Relaxed structures: R-3c LaAlO3(01-12) on Pm-3m SrTiO3(100)

1 cell of LaAlO3(01-12) on 2 of SrTiO3(100), with [2-1-10] along [011]; the film is strained by +3.4% and +3.1% in the plane and −2.0% along its normal. The learned potential PET-MAD placed the film on the substrate, for up to three pairs of terminations. DFT then relaxed up to 6 Å on each side of the interface, with the rest of the substrate held and the rest of the film rigid, and the same atoms of each slab alone.

The interface (10 Al, 10 La, 60 O, 10 Sr and 10 Ti atoms), relaxed in r2SCAN+rVV10:
100
Lattice="3.902 3.902 0 -3.902 3.902 0 0 0 51.2" pbc="T T F"
O 1.948 1.948 6.646
O 1.948 5.85 6.646
Sr -3.898 3.904 6.854
Sr 0.004 3.904 6.854
Ti -1.95 1.952 8.546
Ti 1.952 1.952 8.546
O -0.001 1.949 8.591
O -1.952 3.9 8.591
O 1.95 3.9 8.591
O -0.001 5.851 8.591
O 1.95 1.949 10.557
Sr -3.9 3.903 10.599
Sr 0.002 3.903 10.599
O 1.95 5.851 10.557
Ti -1.951 1.951 12.492
O 0 1.951 12.492
Ti 1.951 1.951 12.492
O -1.951 3.902 12.492
O 1.951 3.902 12.492
O 0 5.853 12.492
Sr 0 0 14.443
O -1.951 1.951 14.443
O 1.951 1.951 14.443
Sr 0 3.902 14.443
Ti -1.951 1.951 16.394
O 0 1.951 16.394
Ti 1.951 1.951 16.394
O -1.951 3.902 16.394
O 1.951 3.902 16.394
O 0 5.853 16.394
Sr 0 0 18.345
O -1.951 1.951 18.345
O 1.951 1.951 18.345
Sr 0 3.902 18.345
Ti 1.938 1.953 20.231
O 0.014 2.051 20.28
O -2.046 3.908 20.286
O 2.058 3.89 20.319
O -0.003 5.75 20.311
Ti -1.959 1.958 20.352
O -1.98 5.816 22.23
O -1.921 1.974 22.253
Sr 0.001 3.904 22.265
Sr 3.895 3.901 22.333
Ti 1.949 1.952 24.02
O 1.906 3.861 24.203
O -0.031 5.819 24.204
Ti -1.946 1.963 24.344
O 0.051 2.004 24.276
O -1.861 3.943 24.278
O 1.897 5.79 26.114
La 0.031 3.931 26.199
O 0.112 2.074 27.813
O -1.808 4.021 27.791
Al -1.905 2.004 27.909
O 1.933 3.898 28.038
O -0.011 5.864 28.019
Al -1.919 5.883 28.106
O -1.803 2.15 29.739
La -3.86 3.933 29.669
La 0.035 3.928 29.805
O -2.061 5.729 29.851
O 2.092 3.956 31.458
O 0.038 5.801 31.501
Al -1.921 1.994 31.625
Al 1.983 1.993 31.653
O 0.028 2.102 31.752
O -2.029 3.942 31.781
La 0.015 0.035 33.476
O 2.109 2.165 33.475
La 0.04 3.954 33.476
O 1.843 5.729 33.477
O 0.023 1.892 35.202
O -1.817 3.951 35.173
Al -1.928 2 35.328
Al 1.973 2 35.328
O 1.866 3.95 35.485
O 0.021 6.011 35.455
La 0.033 0.059 37.179
O -1.801 2.172 37.179
La 0.007 3.945 37.18
O -2.066 5.737 37.181
O 2.077 3.959 38.876
O 0.016 5.802 38.905
Al -1.936 2.007 39.032
Al 1.967 2.007 39.032
O 0.014 2.116 39.159
O -2.043 3.957 39.188
O 2.136 2.198 40.806
La 0.003 3.975 40.83
La 0.015 0.09 41.002
O 1.828 5.74 40.956
Al 1.989 2.045 42.546
O 0.096 2.036 42.614
O -1.887 4.043 42.594
O 1.83 3.873 42.896
O -0.081 5.821 42.885
Al 1.808 5.768 42.858
La -0.25 3.699 44.325
O -1.736 2.226 44.587

The strained slab of R-3c LaAlO3(01-12) alone (10 Al, 10 La and 30 O atoms), relaxed in r2SCAN+rVV10:
50
Lattice="3.902 3.902 0 -3.902 3.902 0 0 0 32" pbc="T T F"
O 1.757 5.651 6.729
La 0.256 4.157 7.003
O 0.134 2.103 8.43
O -1.783 4.046 8.405
Al -1.793 2.119 8.459
O 1.949 3.872 8.747
O -0.034 5.878 8.726
Al 1.97 1.969 8.783
La -3.869 3.924 10.327
O -1.773 2.182 10.364
La 0.052 3.944 10.491
O -2.087 5.7 10.524
O 2.085 3.961 12.114
O 0.039 5.815 12.157
Al -1.911 2.008 12.276
Al 1.975 1.987 12.32
O 0.031 2.103 12.421
O -2.026 3.944 12.451
La 0.017 0.037 14.146
O 2.111 2.166 14.145
La 0.043 3.955 14.145
O 1.846 5.731 14.147
O -1.815 3.953 15.842
O 0.026 1.894 15.871
Al -1.926 2.002 15.998
Al 1.976 2.001 15.998
O 0.023 6.013 16.125
O 1.868 3.951 16.155
La 0.035 0.061 17.849
O -1.798 2.174 17.849
La 0.009 3.946 17.849
O -2.064 5.739 17.851
O 2.08 3.96 19.546
O 0.018 5.803 19.575
Al -1.934 2.009 19.701
Al 1.969 2.009 19.701
O 0.016 2.118 19.828
O -2.041 3.959 19.858
O 2.138 2.2 21.476
La 0.006 3.977 21.5
O 1.83 5.742 21.626
La 0.017 0.091 21.672
Al 1.991 2.046 23.216
O 0.099 2.038 23.284
O -1.884 4.045 23.263
Al 1.811 5.77 23.527
O 1.832 3.874 23.566
O -0.079 5.823 23.555
La -0.248 3.701 24.994
O -1.733 2.228 25.257

The interface (10 Al, 10 La, 60 O, 10 Sr and 10 Ti atoms), relaxed in r2SCAN+rVV10:
100
Lattice="3.902 3.902 0 -3.902 3.902 0 0 0 51.84" pbc="T T F"
O 0.046 1.979 6.774
O -1.913 3.936 6.768
O 1.989 3.936 6.768
O 0.046 5.881 6.774
Ti 1.89 1.905 6.862
Ti 1.89 5.807 6.862
Sr -0.035 3.886 8.602
Sr 3.867 3.886 8.602
O -1.932 1.957 8.702
O -1.932 5.859 8.702
Ti 1.908 1.948 10.67
O 0.022 1.952 10.653
O -1.923 3.902 10.653
O 1.979 3.902 10.653
Ti 1.908 5.85 10.67
O 0.022 5.854 10.653
Sr 0 0 12.592
O -1.951 1.951 12.592
O 1.951 1.951 12.592
Sr 0 3.902 12.592
Ti -1.951 1.951 14.543
O 0 1.951 14.543
Ti 1.951 1.951 14.543
O -1.951 3.902 14.543
O 1.951 3.902 14.543
O 0 5.853 14.543
Sr 0 0 16.494
O -1.951 1.951 16.494
O 1.951 1.951 16.494
Sr 0 3.902 16.494
Ti -1.951 1.951 18.445
O 0 1.951 18.445
Ti 1.951 1.951 18.445
O -1.951 3.902 18.445
O 1.951 3.902 18.445
O 0 5.853 18.445
Sr 0.002 3.907 20.342
Sr 0.004 0.007 20.368
O -1.95 1.953 20.373
O 1.95 1.954 20.4
O 0.019 1.978 22.347
Ti 1.962 1.968 22.335
O -1.936 3.926 22.346
O 1.95 3.893 22.343
O -0.013 5.848 22.341
Ti -1.943 1.965 22.413
Sr 0.006 3.917 24.034
Sr 0.027 0.033 24.214
O 1.942 5.853 24.239
O 1.951 1.957 24.418
O 3.719 3.759 26.562
La 2.097 2.142 26.852
Al 0.075 0.147 28.326
O 0.118 2.122 28.264
O -1.848 4.067 28.298
Al 0.003 3.959 28.641
O 1.902 3.959 28.576
O -0.022 5.862 28.601
O 0.146 0.26 30.222
La -1.937 2.012 30.176
La 1.973 2.019 30.347
O -0.151 3.787 30.378
O 1.966 3.895 32.014
O 0.11 5.945 31.968
Al 0.013 0.088 32.131
Al 0.004 3.975 32.175
O -0.098 2.028 32.304
O -1.943 4.089 32.274
La -1.957 2.023 33.999
La 1.971 2.04 33.998
O 3.774 3.815 34
O 0.137 4.152 33.998
O 0.113 2.037 35.695
O -1.948 3.88 35.724
Al 0.003 0.086 35.85
Al 0.002 3.987 35.851
O 1.951 4.097 35.978
O -0.105 5.938 36.007
O 0.13 0.258 37.701
La -1.939 2.047 37.702
La 1.938 2.031 37.702
O -0.136 3.823 37.703
O 1.946 3.888 39.428
O 0.106 5.947 39.399
Al -0.005 0.093 39.554
Al -0.005 3.995 39.554
O -0.113 2.043 39.711
O -1.958 4.104 39.681
O 0.165 4.186 41.328
La 1.934 2.061 41.353
La -1.957 2.078 41.525
O 3.758 3.826 41.479
O 0.044 2.129 43.116
O -1.875 4.024 43.136
Al 0.017 4.033 43.069
O 1.849 3.907 43.408
Al 3.739 3.854 43.38
O -0.142 5.861 43.419
La 1.68 1.785 44.847
O 0.195 0.312 45.109
